Relaxed structures: V3Mo2

A uniaxial stress strained V3Mo2 along [0001]. Positive strain is tensile. Indices refer to the conventional cell of the ordered crystal (R-3m). On the cubic axes of the simpler crystal in which V and Mo aren't told apart, [0001] is of the type <111>. The atoms and the rest of the lattice relaxed, so that the only stress is the imposed one.

V3Mo2 (R-3m), relaxed in TM (VASP):
{"group": "R-3m", "cell": {"a": 4.262, "c": 13.479}, "sites": [["Mo", "6c", 0, 0, 0.4016], ["V", "3a", 0, 0, 0], ["V", "6c", 0, 0, 0.2018]]}

V3Mo2 (R-3m), relaxed in LDA (CP2K):
{"group": "R-3m", "cell": {"a": 4.182, "c": 13.335}, "sites": [["Mo", "6c", 0, 0, 0.4015], ["V", "3a", 0, 0, 0], ["V", "6c", 0, 0, 0.202]]}

V3Mo2 (R-3m), -0.75% uniaxial strain along [0001], relaxed in r2SCAN (our DFT code):
{"group": "R-3m", "cell": {"a": 4.252, "c": 13.501}, "sites": [["Mo", "6c", 0, 0, 0.4019], ["V", "3a", 0, 0, 0], ["V", "6c", 0, 0, 0.2027]]}

V3Mo2 (R-3m), -0.75% uniaxial strain along [0001], relaxed in PBEsol (our DFT code):
{"group": "R-3m", "cell": {"a": 4.24, "c": 13.29}, "sites": [["Mo", "6c", 0, 0, 0.4015], ["V", "3a", 0, 0, 0], ["V", "6c", 0, 0, 0.2023]]}

V3Mo2 (R-3m), -0.75% uniaxial strain along [0001], relaxed in r2SCAN+SOC (our DFT code):
{"group": "R-3m", "cell": {"a": 4.253, "c": 13.497}, "sites": [["Mo", "6c", 0, 0, 0.4019], ["V", "3a", 0, 0, 0], ["V", "6c", 0, 0, 0.2027]]}

V3Mo2 (R-3m), -0.75% uniaxial strain along [0001], relaxed in TM (VASP):
{"group": "R-3m", "cell": {"a": 4.273, "c": 13.387}, "sites": [["Mo", "6c", 0, 0, 0.4015], ["V", "3a", 0, 0, 0], ["V", "6c", 0, 0, 0.2017]]}

V3Mo2 (R-3m), -0.75% uniaxial strain along [0001], relaxed in HSE06 (our DFT code):
{"group": "R-3m", "cell": {"a": 4.191, "c": 13.69}, "sites": [["Mo", "6c", 0, 0, 0.4023], ["V", "3a", 0, 0, 0], ["V", "6c", 0, 0, 0.2026]]}

V3Mo2 (R-3m), -1.5% uniaxial strain along [0001], relaxed in r2SCAN (our DFT code):
{"group": "R-3m", "cell": {"a": 4.266, "c": 13.399}, "sites": [["Mo", "6c", 0, 0, 0.4018], ["V", "3a", 0, 0, 0], ["V", "6c", 0, 0, 0.2027]]}

V3Mo2 (R-3m), -1.5% uniaxial strain along [0001], relaxed in PBEsol (our DFT code):
{"group": "R-3m", "cell": {"a": 4.253, "c": 13.19}, "sites": [["Mo", "6c", 0, 0, 0.4014], ["V", "3a", 0, 0, 0], ["V", "6c", 0, 0, 0.2022]]}

V3Mo2 (R-3m), -1.5% uniaxial strain along [0001], relaxed in r2SCAN+SOC (our DFT code):
{"group": "R-3m", "cell": {"a": 4.266, "c": 13.395}, "sites": [["Mo", "6c", 0, 0, 0.4018], ["V", "3a", 0, 0, 0], ["V", "6c", 0, 0, 0.2027]]}

V3Mo2 (R-3m), -1.5% uniaxial strain along [0001], relaxed in TM (VASP):
{"group": "R-3m", "cell": {"a": 4.286, "c": 13.286}, "sites": [["Mo", "6c", 0, 0, 0.4014], ["V", "3a", 0, 0, 0], ["V", "6c", 0, 0, 0.2015]]}

V3Mo2 (R-3m), -1.5% uniaxial strain along [0001], relaxed in HSE06 (our DFT code):
{"group": "R-3m", "cell": {"a": 4.202, "c": 13.587}, "sites": [["Mo", "6c", 0, 0, 0.4023], ["V", "3a", 0, 0, 0], ["V", "6c", 0, 0, 0.2026]]}

V3Mo2 (R-3m), -2.25% uniaxial strain along [0001], relaxed in r2SCAN (our DFT code):
{"group": "R-3m", "cell": {"a": 4.28, "c": 13.297}, "sites": [["Mo", "6c", 0, 0, 0.4017], ["V", "3a", 0, 0, 0], ["V", "6c", 0, 0, 0.2027]]}

V3Mo2 (R-3m), -2.25% uniaxial strain along [0001], relaxed in PBEsol (our DFT code):
{"group": "R-3m", "cell": {"a": 4.268, "c": 13.089}, "sites": [["Mo", "6c", 0, 0, 0.4013], ["V", "3a", 0, 0, 0], ["V", "6c", 0, 0, 0.2021]]}

V3Mo2 (R-3m), -2.25% uniaxial strain along [0001], relaxed in AM05 (VASP):
{"group": "R-3m", "cell": {"a": 4.265, "c": 13.077}, "sites": [["Mo", "6c", 0, 0, 0.4012], ["V", "3a", 0, 0, 0], ["V", "6c", 0, 0, 0.2021]]}

V3Mo2 (R-3m), -2.25% uniaxial strain along [0001], relaxed in r2SCAN+SOC (our DFT code):
{"group": "R-3m", "cell": {"a": 4.281, "c": 13.293}, "sites": [["Mo", "6c", 0, 0, 0.4017], ["V", "3a", 0, 0, 0], ["V", "6c", 0, 0, 0.2027]]}

V3Mo2 (R-3m), -2.25% uniaxial strain along [0001], relaxed in HSE06 (our DFT code):
{"group": "R-3m", "cell": {"a": 4.214, "c": 13.483}, "sites": [["Mo", "6c", 0, 0, 0.4022], ["V", "3a", 0, 0, 0], ["V", "6c", 0, 0, 0.2027]]}

V3Mo2 (R-3m), -2.25% uniaxial strain along [0001], relaxed in LDA (CP2K):
{"group": "R-3m", "cell": {"a": 4.221, "c": 13.037}, "sites": [["Mo", "6c", 0, 0, 0.4011], ["V", "3a", 0, 0, 0], ["V", "6c", 0, 0, 0.2018]]}

V3Mo2 (R-3m), -2.25% uniaxial strain along [0001], other dimensions held, relaxed in r2SCAN (our DFT code):
{"group": "R-3m", "cell": {"a": 4.24, "c": 13.297}, "sites": [["Mo", "6c", 0, 0, 0.4017], ["V", "3a", 0, 0, 0], ["V", "6c", 0, 0, 0.2025]]}

V3Mo2 (R-3m), -2.25% uniaxial strain along [0001], other dimensions held, relaxed in PBEsol (our DFT code):
{"group": "R-3m", "cell": {"a": 4.227, "c": 13.089}, "sites": [["Mo", "6c", 0, 0, 0.4013], ["V", "3a", 0, 0, 0], ["V", "6c", 0, 0, 0.202]]}

V3Mo2 (R-3m), -2.25% uniaxial strain along [0001], other dimensions held, relaxed in r2SCAN+SOC (our DFT code):
{"group": "R-3m", "cell": {"a": 4.241, "c": 13.293}, "sites": [["Mo", "6c", 0, 0, 0.4017], ["V", "3a", 0, 0, 0], ["V", "6c", 0, 0, 0.2025]]}

V3Mo2 (R-3m), -2.25% uniaxial strain along [0001], other dimensions held, relaxed in TM (VASP):
{"group": "R-3m", "cell": {"a": 4.26, "c": 13.185}, "sites": [["Mo", "6c", 0, 0, 0.4013], ["V", "3a", 0, 0, 0], ["V", "6c", 0, 0, 0.2017]]}

V3Mo2 (R-3m), -2.25% uniaxial strain along [0001], other dimensions held, relaxed in HSE06 (our DFT code):
{"group": "R-3m", "cell": {"a": 4.18, "c": 13.483}, "sites": [["Mo", "6c", 0, 0, 0.4022], ["V", "3a", 0, 0, 0], ["V", "6c", 0, 0, 0.2024]]}
